Relaxed structures from a DFT study of SiClOC(CH3)(CHC(CH3)(O)) adsorbed on Ru/Si-terminated CsCl-type RuSi(110)

They can include metastable forms and reference structures, such as a clean host or a free molecule. Learned potentials proposed many of the starting structures, and made any amorphous part.

A slab (C5ClH7O2Ru32Si33), relaxed in rev-vdW-DF2 with the first 32 atoms held:
80
Lattice="10.1525 0 0 -3.3842 9.5719 0 0 0 25" pbc="T T F"
Ru 0.846 1.196 6
Si 3.384 1.196 6
Ru 5.922 1.196 6
Si 8.46 1.196 6
Si 0 3.59 6
Ru 2.538 3.59 6
Si 5.076 3.59 6
Ru 7.614 3.59 6
Ru -0.846 5.982 6
Si 1.692 5.982 6
Ru 4.23 5.982 6
Si 6.768 5.982 6
Si -1.692 8.375 6
Ru 0.846 8.375 6
Si 3.384 8.375 6
Ru 5.922 8.375 6
Si 0 0 8.072
Ru 2.538 0 8.072
Si 5.076 0 8.072
Ru 7.614 0 8.072
Ru -0.846 2.393 8.072
Si 1.692 2.393 8.072
Ru 4.23 2.393 8.072
Si 6.768 2.393 8.072
Si -1.692 4.786 8.072
Ru 0.846 4.786 8.072
Si 3.384 4.786 8.072
Ru 5.922 4.786 8.072
Ru -2.538 7.179 8.072
Si 0 7.179 8.072
Ru 2.538 7.179 8.072
Si 5.076 7.179 8.072
Ru 0.842 1.201 10.088
Ru 5.968 1.194 10.098
Ru 2.545 3.581 10.091
Ru 7.578 3.613 10.135
Ru -0.856 5.981 10.098
Ru 4.187 5.983 10.104
Si -1.654 8.421 10.137
Ru 0.86 8.35 10.09
Ru 5.934 8.381 10.101
Si 3.42 1.201 10.198
Si 8.465 1.202 10.195
Si -0.005 3.576 10.169
Si 5.068 3.571 10.157
Si 1.669 5.962 10.191
Si 6.782 5.973 10.211
Si 3.339 8.409 10.237
Si 5.017 7.18 12.008
Ru 2.541 0.028 12.109
Ru 4.295 2.445 12.135
Ru 9.29 2.375 12.129
Ru 0.838 4.731 12.117
Si -1.682 4.758 12.234
Ru 5.885 4.902 12.247
Ru -2.489 7.19 12.158
Si -0.008 7.171 12.209
Ru 2.491 7.193 12.246
Si 1.71 2.387 12.252
Si 6.781 2.379 12.335
Si 3.36 4.795 12.308
Ru 4.267 9.464 12.265
Si -3.369 9.555 12.303
Si 5.072 0.117 12.648
Si 6.465 6.496 14.086
C 3.14 7.599 14.418
C 4.367 8.48 14.393
O 1.484 9.351 14.356
C 1.826 8.062 14.603
O 5.46 7.649 14.774
H 3.327 6.611 14.853
H -0.201 7.448 15.034
H 6.921 0.762 15.204
H 8.695 0.62 15.317
C 7.749 0.069 15.384
C 0.821 7.304 15.413
H 1.054 6.233 15.46
Cl 7.325 5.712 15.814
H 0.845 7.718 16.437
H 4.272 9.229 16.407

A slab (C5ClH7O2Ru32Si33), relaxed in rev-vdW-DF2 with the first 32 atoms held:
80
Lattice="10.1525 0 0 -3.3842 9.5719 0 0 0 25" pbc="T T F"
Ru 0.846 1.196 6
Si 3.384 1.196 6
Ru 5.922 1.196 6
Si 8.46 1.196 6
Si 0 3.59 6
Ru 2.538 3.59 6
Si 5.076 3.59 6
Ru 7.614 3.59 6
Ru -0.846 5.982 6
Si 1.692 5.982 6
Ru 4.23 5.982 6
Si 6.768 5.982 6
Si -1.692 8.375 6
Ru 0.846 8.375 6
Si 3.384 8.375 6
Ru 5.922 8.375 6
Si 0 0 8.072
Ru 2.538 0 8.072
Si 5.076 0 8.072
Ru 7.614 0 8.072
Ru -0.846 2.393 8.072
Si 1.692 2.393 8.072
Ru 4.23 2.393 8.072
Si 6.768 2.393 8.072
Si -1.692 4.786 8.072
Ru 0.846 4.786 8.072
Si 3.384 4.786 8.072
Ru 5.922 4.786 8.072
Ru -2.538 7.179 8.072
Si 0 7.179 8.072
Ru 2.538 7.179 8.072
Si 5.076 7.179 8.072
Ru 0.877 1.213 10.041
Ru 5.959 1.186 10.104
Ru 2.556 3.601 10.074
Ru 7.611 3.59 10.095
Ru -0.864 6.009 10.098
Ru 0.847 8.386 10.067
Ru 5.894 8.368 10.077
Si 3.383 1.198 10.175
Si 8.49 1.161 10.212
Si 0.015 3.576 10.151
Si 5.07 3.569 10.159
Si 1.681 5.974 10.168
Ru 4.256 5.976 10.153
Si 6.758 5.984 10.225
Si -1.692 8.429 10.156
Si 3.393 8.382 10.213
Ru -0.784 2.355 12.093
Ru 4.23 2.403 12.111
Ru 0.847 4.744 12.102
Ru 2.426 7.191 12.106
Ru -0.851 9.567 12.127
Si 5.047 0.016 12.21
Ru 7.552 0.039 12.241
Si -1.631 4.729 12.193
Si 3.385 4.758 12.203
Ru 6.008 4.773 12.226
Ru 7.579 7.21 12.168
Si 1.685 2.347 12.295
Si 6.768 2.408 12.274
Si -0.081 7.11 12.314
Si 4.974 7.176 12.416
Si -3.304 9.556 12.772
Si 6.853 6.094 14.152
C 4.628 7.39 14.372
O 9.985 0.116 14.489
H 2.475 6.924 14.469
C 4.346 8.889 14.512
C 8.681 0.296 14.776
H 3.56 5.546 14.841
C 3.434 6.632 14.949
H 3.354 9.121 14.915
H 8.844 2.426 15.01
O 5.777 6.954 15.108
C 8.372 1.561 15.502
H 7.293 1.736 15.601
Cl 8.111 5.326 15.631
H 3.349 6.872 16.024
H 8.816 1.487 16.511

A slab (C5ClH7O2Ru32Si33), relaxed in rev-vdW-DF2 with the first 32 atoms held:
80
Lattice="10.1525 0 0 -3.3842 9.5719 0 0 0 25" pbc="T T F"
Ru 0.846 1.196 6
Si 3.384 1.196 6
Ru 5.922 1.196 6
Si 8.46 1.196 6
Si 0 3.59 6
Ru 2.538 3.59 6
Si 5.076 3.59 6
Ru 7.614 3.59 6
Ru -0.846 5.982 6
Si 1.692 5.982 6
Ru 4.23 5.982 6
Si 6.768 5.982 6
Si -1.692 8.375 6
Ru 0.846 8.375 6
Si 3.384 8.375 6
Ru 5.922 8.375 6
Si 0 0 8.072
Ru 2.538 0 8.072
Si 5.076 0 8.072
Ru 7.614 0 8.072
Ru -0.846 2.393 8.072
Si 1.692 2.393 8.072
Ru 4.23 2.393 8.072
Si 6.768 2.393 8.072
Si -1.692 4.786 8.072
Ru 0.846 4.786 8.072
Si 3.384 4.786 8.072
Ru 5.922 4.786 8.072
Ru -2.538 7.179 8.072
Si 0 7.179 8.072
Ru 2.538 7.179 8.072
Si 5.076 7.179 8.072
Ru 0.838 1.202 10.113
Si 3.414 1.228 10.132
Ru 5.932 1.186 10.101
Ru 2.53 3.589 10.076
Ru 7.662 3.585 10.105
Si 6.749 5.948 10.141
Ru -0.866 6.001 10.121
Ru 4.228 5.973 10.082
Ru 0.834 8.388 10.111
Ru 5.902 8.36 10.105
Si 8.436 1.228 10.239
Si 0.01 3.611 10.198
Si 5.095 3.587 10.192
Si 1.705 5.984 10.167
Si -1.688 8.363 10.213
Si 3.37 8.361 10.172
Ru 4.174 2.404 12.104
Ru 0.88 4.812 12.121
Ru 5.946 4.819 12.121
Ru 2.573 7.186 12.118
Si 6.708 9.556 12.067
Ru 7.617 0.074 12.236
Si 1.678 2.382 12.243
Si 0.05 7.163 12.212
Ru 7.606 7.197 12.221
Ru -0.857 9.565 12.188
Ru -0.809 2.371 12.252
Si -1.679 4.777 12.29
Si 3.41 4.807 12.252
Si 1.67 9.564 12.268
Si 5.088 7.236 12.369
Si 6.635 2.457 12.594
Si -1.891 8.566 14.09
O 6.603 1.999 14.233
C 7.636 0.998 14.292
C 8.909 1.786 14.473
O -3.163 9.526 14.792
C -0.002 1.265 14.863
H 8.728 2.796 14.86
H 2.048 1.858 15.13
H 2.944 9.116 15.218
C 7.311 0.001 15.39
H 4.683 8.779 15.443
C 1.049 2.078 15.544
H 0.849 3.154 15.473
Cl -0.944 7.858 15.813
H 7.285 0.534 16.36
H 1.074 1.779 16.606

A slab (C5ClH7O2Ru32Si33), relaxed in rev-vdW-DF2 with the first 32 atoms held:
80
Lattice="10.1525 0 0 -3.3842 9.5719 0 0 0 25" pbc="T T F"
Ru 0.846 1.196 6
Si 3.384 1.196 6
Ru 5.922 1.196 6
Si 8.46 1.196 6
Si 0 3.59 6
Ru 2.538 3.59 6
Si 5.076 3.59 6
Ru 7.614 3.59 6
Ru -0.846 5.982 6
Si 1.692 5.982 6
Ru 4.23 5.982 6
Si 6.768 5.982 6
Si -1.692 8.375 6
Ru 0.846 8.375 6
Si 3.384 8.375 6
Ru 5.922 8.375 6
Si 0 0 8.072
Ru 2.538 0 8.072
Si 5.076 0 8.072
Ru 7.614 0 8.072
Ru -0.846 2.393 8.072
Si 1.692 2.393 8.072
Ru 4.23 2.393 8.072
Si 6.768 2.393 8.072
Si -1.692 4.786 8.072
Ru 0.846 4.786 8.072
Si 3.384 4.786 8.072
Ru 5.922 4.786 8.072
Ru -2.538 7.179 8.072
Si 0 7.179 8.072
Ru 2.538 7.179 8.072
Si 5.076 7.179 8.072
Ru 0.875 1.166 10.126
Ru 5.942 1.189 10.128
Ru 2.562 3.578 10.104
Si 5.096 3.636 10.144
Ru 7.608 3.587 10.084
Ru -0.849 5.988 10.081
Ru 4.201 6.007 10.108
Ru 0.849 8.358 10.119
Ru 5.88 8.414 10.137
Si 3.371 1.196 10.214
Si 8.467 1.204 10.212
Si -0.009 3.592 10.161
Si 1.683 5.964 10.199
Si 6.783 5.98 10.178
Si -1.709 8.347 10.157
Si 3.389 8.369 10.213
Ru -0.843 2.42 12.121
Ru 0.807 4.759 12.115
Ru 5.922 4.802 12.114
Ru -2.526 7.198 12.118
Si 1.72 9.526 12.079
Ru 2.604 0.006 12.241
Ru 4.232 2.385 12.185
Si 6.77 2.425 12.21
Ru 2.538 7.149 12.203
Si 5.135 7.162 12.17
Si 0.04 0.035 12.297
Si 1.656 2.42 12.25
Si 3.361 4.722 12.27
Si -0.022 7.151 12.28
Ru 4.198 9.563 12.291
Si 8.453 4.796 12.352
Si 3.665 1.106 14.108
O 2.628 7.292 14.415
C 3.955 9.292 14.669
C 3.704 7.85 14.76
O 5.05 0.332 14.868
C 6.323 0.671 14.918
H 8.329 0.035 15.008
H 6.016 2.795 15.004
H 4.718 5.982 15.112
H 7.704 2.28 15.35
H 5.766 7.433 15.332
C 6.645 2.02 15.472
C 4.753 7.024 15.458
Cl 2.657 1.734 15.837
H 6.391 2.005 16.546
H 4.513 7.036 16.537

A slab (C5ClH7O2Ru32Si33), relaxed in rev-vdW-DF2 with the first 32 atoms held:
80
Lattice="10.1525 0 0 -3.3842 9.5719 0 0 0 25" pbc="T T F"
Ru 0.846 1.196 6
Si 3.384 1.196 6
Ru 5.922 1.196 6
Si 8.46 1.196 6
Si 0 3.59 6
Ru 2.538 3.59 6
Si 5.076 3.59 6
Ru 7.614 3.59 6
Ru -0.846 5.982 6
Si 1.692 5.982 6
Ru 4.23 5.982 6
Si 6.768 5.982 6
Si -1.692 8.375 6
Ru 0.846 8.375 6
Si 3.384 8.375 6
Ru 5.922 8.375 6
Si 0 0 8.072
Ru 2.538 0 8.072
Si 5.076 0 8.072
Ru 7.614 0 8.072
Ru -0.846 2.393 8.072
Si 1.692 2.393 8.072
Ru 4.23 2.393 8.072
Si 6.768 2.393 8.072
Si -1.692 4.786 8.072
Ru 0.846 4.786 8.072
Si 3.384 4.786 8.072
Ru 5.922 4.786 8.072
Ru -2.538 7.179 8.072
Si 0 7.179 8.072
Ru 2.538 7.179 8.072
Si 5.076 7.179 8.072
Ru 0.849 1.191 10.081
Ru 5.952 1.171 10.108
Si 5.057 3.543 10.145
Ru 2.545 3.592 10.084
Ru 7.591 3.601 10.104
Ru -0.875 6.013 10.126
Ru 4.211 5.989 10.127
Ru 0.888 8.337 10.137
Ru 5.918 8.393 10.119
Si 3.37 1.199 10.179
Si 8.469 1.215 10.2
Si 0.009 3.587 10.161
Si 1.686 5.974 10.212
Si 6.782 5.982 10.214
Si -1.675 8.404 10.156
Si 3.379 8.381 10.213
Ru -0.807 2.419 12.115
Ru 4.231 2.377 12.114
Ru 0.842 4.758 12.12
Si 5.049 7.225 12.079
Ru -0.858 9.553 12.118
Si 5.017 0.016 12.171
Ru 7.614 0.029 12.203
Si -1.656 4.758 12.25
Si 3.383 4.752 12.209
Ru 5.922 4.795 12.186
Ru 7.55 7.174 12.24
Si 0.022 0.028 12.28
Si 6.791 2.456 12.27
Si -0.039 7.144 12.297
Ru 2.571 7.185 12.29
Si 1.7 2.382 12.351
Si 6.493 6.075 14.107
O 4.128 9.455 14.416
C 2.815 7.447 14.67
C 3.055 8.89 14.762
C 3.837 6.503 14.921
O 5.107 6.848 14.868
H 4.152 4.379 15.006
H 1.826 7.123 15.008
H 5.415 1.177 15.11
H 0.991 9.292 15.338
H 2.462 4.889 15.354
C 5.385 0.137 15.461
C 3.521 5.152 15.475
Cl 7.508 5.457 15.835
H 5.631 0.129 16.538
H 3.775 5.168 16.549
